Relaxed structures: Im-3m Ta(110) on Pnma La2TiO5(100)

12 cells of Ta(110) on 2 of La2TiO5(100), with [1-12] along [010]; the film is strained by −0.3% and −2.9% in the plane and +1.8% along its normal. The learned potential PET-MAD placed the film on the substrate, for up to three pairs of terminations. DFT then relaxed up to 6 Å on each side of the interface, with the rest of the substrate held and the rest of the film rigid, and the same atoms of each slab alone.

The interface (La32O80Ta60Ti16), relaxed in r2SCAN+rVV10:
188
Lattice="7.8388 0 0 0 11.378 0 0 0 46.08" pbc="T T F"
O 1.032 2.656 6.973
O 4.952 2.656 6.973
O 2.152 6.862 6.975
O 6.072 6.862 6.975
La 1.006 8.632 7.676
La 4.925 8.632 7.676
La 1.021 4.947 7.826
La 4.94 4.947 7.826
Ti 1.013 1.663 8.39
Ti 4.933 1.663 8.39
O 1.003 11.027 8.593
O 4.923 11.027 8.593
O 2.96 1.522 8.975
O 6.88 1.522 8.975
O 2.921 8.739 8.976
O 6.84 8.739 8.976
O 2.931 5.195 9.22
O 6.851 5.195 9.22
O 0.916 7.019 9.437
O 4.835 7.019 9.437
O 0.998 3.172 9.537
O 4.918 3.172 9.537
Ti 2.892 6.992 9.811
Ti 6.811 6.992 9.811
La 2.953 10.841 10.223
La 6.873 10.841 10.223
La 2.953 3.267 10.827
La 6.872 3.267 10.827
O 2.911 7.204 11.557
O 6.83 7.204 11.557
O 0.986 10.202 11.687
O 4.906 10.202 11.687
O 2.939 1.163 11.941
O 6.859 1.163 11.941
O 0.98 3.755 12.257
O 4.899 3.755 12.257
La 0.98 8.131 12.901
La 4.899 8.131 12.901
La 0.98 0.696 13.342
La 4.899 0.696 13.342
Ti 0.98 4.234 13.976
Ti 4.899 4.234 13.976
O 0.98 6.08 14.344
O 4.899 6.08 14.344
O 2.939 8.293 14.257
O 6.859 8.293 14.257
O 2.939 4.272 14.463
O 6.859 4.272 14.463
O 0.98 9.961 14.733
O 4.899 9.961 14.733
O 2.939 0.391 14.852
O 6.859 0.391 14.852
O 0.98 2.604 14.938
O 4.899 2.604 14.938
Ti 2.939 9.923 15.219
Ti 6.859 9.923 15.219
La 2.939 6.385 15.853
La 6.859 6.385 15.853
La 2.939 2.442 16.294
La 6.859 2.442 16.294
O 2.939 9.444 16.938
O 6.859 9.444 16.938
O 0.98 6.853 17.255
O 4.899 6.853 17.255
O 2.939 4.526 17.439
O 6.859 4.526 17.439
O 0.98 1.934 17.755
O 4.899 1.934 17.755
La 0.98 8.936 18.399
La 4.899 8.936 18.399
La 0.98 4.993 18.84
La 4.899 4.993 18.84
Ti 0.98 1.455 19.474
Ti 4.899 1.455 19.474
O 2.939 8.774 19.755
O 6.859 8.774 19.755
O 0.98 10.988 19.841
O 4.899 10.988 19.841
O 2.939 1.417 19.961
O 6.859 1.417 19.961
O 0.98 7.106 20.231
O 4.899 7.106 20.231
O 2.939 5.298 20.35
O 6.859 5.298 20.35
O 0.98 3.085 20.436
O 4.899 3.085 20.436
Ti 2.939 7.144 20.717
Ti 6.859 7.144 20.717
La 2.939 10.682 21.351
La 6.859 10.682 21.351
La 2.939 3.247 21.792
La 6.859 3.247 21.792
O 2.939 7.623 22.436
O 6.859 7.623 22.436
O 0.974 10.175 22.741
O 4.907 10.18 22.732
O 2.94 1.157 22.942
O 6.865 1.16 22.948
O 0.969 4.038 23.177
O 4.898 4.031 23.161
La 0.954 8.139 23.942
La 4.91 8.156 23.936
La 4.916 0.555 24.345
La 0.981 0.543 24.358
Ti 0.964 4.314 24.921
Ti 4.889 4.308 24.901
O 2.928 8.367 25.25
O 2.926 4.34 25.383
O 6.84 4.334 25.404
O 4.864 6.141 25.436
O 6.853 8.274 25.362
O 0.955 6.137 25.47
O 0.963 2.59 25.732
O 4.898 2.591 25.704
O 2.942 0.349 25.815
O 6.865 0.272 25.838
O 0.964 9.901 25.84
O 4.879 9.947 25.818
Ti 3.101 9.91 26.405
Ti 7.031 9.89 26.506
La 6.781 6.415 26.801
La 2.917 6.525 26.801
La 2.942 2.425 26.966
La 6.839 2.347 27.051
O 3.451 8.846 27.962
O 6.485 8.607 28.18
O 5.648 4.017 28.442
O 2.953 4.812 28.494
Ta 4.783 8.166 29.565
Ta 2.142 9.117 29.583
Ta 7.374 10.01 29.589
Ta 4.655 5.399 29.722
Ta 4.836 11.193 29.682
Ta 2.249 0.595 29.807
Ta 2.083 3.472 29.848
Ta 7.297 4.401 29.82
Ta 7.393 7.249 29.806
Ta 7.519 1.455 29.938
Ta 4.824 2.496 29.867
Ta 2.035 6.309 29.884
Ta 6.081 9.12 32.027
Ta 3.495 10.067 32.011
Ta 6.072 0.581 32.079
Ta 3.477 1.512 32.132
Ta 6.077 3.452 32.111
Ta 3.459 4.409 32.112
Ta 0.827 5.347 32.128
Ta 6.051 6.303 32.088
Ta 3.477 7.271 32.065
Ta 0.86 8.197 32.084
Ta 0.87 11.004 32.062
Ta 0.862 2.483 32.166
Ta 2.166 0.592 34.444
Ta 7.392 1.54 34.444
Ta 4.779 2.488 34.444
Ta 2.166 3.437 34.444
Ta 7.392 4.385 34.444
Ta 4.779 5.333 34.444
Ta 2.166 6.281 34.444
Ta 7.392 7.229 34.444
Ta 4.779 8.177 34.444
Ta 2.166 9.126 34.444
Ta 7.392 10.074 34.444
Ta 4.779 11.022 34.444
Ta 6.086 0.593 36.841
Ta 3.473 1.541 36.841
Ta 0.86 2.489 36.841
Ta 6.086 3.437 36.841
Ta 3.473 4.385 36.841
Ta 0.86 5.333 36.841
Ta 6.086 6.282 36.841
Ta 3.473 7.23 36.841
Ta 0.86 8.178 36.841
Ta 6.086 9.126 36.841
Ta 3.473 10.074 36.841
Ta 0.86 11.023 36.841
Ta 2.166 0.59 39.093
Ta 7.392 1.538 39.093
Ta 4.779 2.486 39.093
Ta 2.166 3.434 39.093
Ta 7.392 4.382 39.093
Ta 4.779 5.33 39.093
Ta 2.166 6.279 39.093
Ta 7.392 7.227 39.093
Ta 4.779 8.175 39.093
Ta 2.166 9.123 39.093
Ta 7.392 10.071 39.093
Ta 4.779 11.02 39.093

The strained slab of Im-3m Ta(110) alone (Ta60), relaxed in r2SCAN+rVV10:
60
Lattice="7.8388 0 0 0 11.378 0 0 0 22.4" pbc="T T F"
Ta 2.136 0.625 6.576
Ta 7.362 1.572 6.576
Ta 4.749 2.522 6.576
Ta 2.136 3.469 6.576
Ta 7.362 4.417 6.576
Ta 4.749 5.365 6.576
Ta 2.136 6.313 6.576
Ta 7.362 7.262 6.576
Ta 4.749 8.209 6.576
Ta 2.136 9.158 6.576
Ta 7.362 10.106 6.576
Ta 4.749 11.054 6.576
Ta 6.055 0.624 8.855
Ta 3.443 1.572 8.856
Ta 0.83 2.52 8.856
Ta 6.056 3.469 8.855
Ta 3.443 4.417 8.855
Ta 0.83 5.365 8.855
Ta 6.056 6.313 8.855
Ta 3.443 7.261 8.856
Ta 0.83 8.21 8.855
Ta 6.056 9.158 8.855
Ta 3.443 10.106 8.855
Ta 0.83 11.054 8.855
Ta 2.136 0.624 11.201
Ta 7.362 1.572 11.201
Ta 4.749 2.52 11.201
Ta 2.136 3.468 11.201
Ta 7.362 4.416 11.201
Ta 4.749 5.365 11.201
Ta 2.136 6.313 11.201
Ta 7.362 7.261 11.201
Ta 4.749 8.209 11.201
Ta 2.136 9.157 11.201
Ta 7.362 10.105 11.201
Ta 4.749 11.054 11.201
Ta 6.056 0.624 13.598
Ta 3.443 1.573 13.598
Ta 0.83 2.521 13.598
Ta 6.056 3.469 13.598
Ta 3.443 4.417 13.598
Ta 0.83 5.365 13.598
Ta 6.056 6.313 13.598
Ta 3.443 7.262 13.598
Ta 0.83 8.21 13.598
Ta 6.056 9.158 13.598
Ta 3.443 10.106 13.598
Ta 0.83 11.054 13.598
Ta 2.137 0.621 15.85
Ta 7.362 1.57 15.85
Ta 4.749 2.518 15.85
Ta 2.137 3.466 15.85
Ta 7.362 4.414 15.85
Ta 4.749 5.362 15.85
Ta 2.137 6.31 15.85
Ta 7.362 7.258 15.85
Ta 4.749 8.207 15.85
Ta 2.137 9.155 15.85
Ta 7.362 10.103 15.85
Ta 4.749 11.051 15.85
